Relaxed crystal structures

Pd6AlSe2 (I4mm), relaxed in r2SCAN:
{"group": "I4mm", "cell": {"a": 3.925, "c": 19.82}, "sites": [["Pd", "2a", 0, 0, 0], ["Pd", "2a", 0, 0, 0.2945], ["Pd", "4b", 0, 0.5, 0.0952], ["Pd", "4b", 0, 0.5, 0.4047], ["Al", "2a", 0, 0, 0.4981], ["Se", "2a", 0, 0, 0.1722], ["Se", "2a", 0, 0, 0.8176]]}

Pd5SnSe2 (I4/mmm), relaxed in r2SCAN:
{"group": "I4/mmm", "cell": {"a": 3.996, "c": 18.741}, "sites": [["Pd", "2a", 0, 0, 0], ["Pd", "8g", 0, 0.5, 0.1064], ["Sn", "2b", 0, 0, 0.5], ["Se", "4e", 0, 0, 0.1868]]}

Pd6AlSe2 (I-4m2), relaxed in r2SCAN:
{"group": "I-4m2", "cell": {"a": 3.976, "c": 19.766}, "sites": [["Pd", "2a", 0, 0, 0], ["Al", "2b", 0, 0, 0.5], ["Pd", "2c", 0, 0.5, 0.25], ["Pd", "4f", 0, 0.5, 0.0926], ["Pd", "4f", 0, 0.5, 0.9049], ["Se", "4e", 0, 0, 0.1736]]}

Pd5AlSe2 (I4/mmm), relaxed in r2SCAN:
{"group": "I4/mmm", "cell": {"a": 3.934, "c": 18.782}, "sites": [["Pd", "2a", 0, 0, 0], ["Pd", "8g", 0, 0.5, 0.1004], ["Al", "2b", 0, 0, 0.5], ["Se", "4e", 0, 0, 0.1815]]}

KPd6Se2 (R-3m), relaxed in r2SCAN:
{"group": "R-3m", "cell": {"a": 5.384, "c": 24.6}, "sites": [["K", "3b", 0, 0, 0.5], ["Pd", "18h", 0.8363, 0.1637, 0.0443], ["Se", "6c", 0, 0, 0.2152]]}
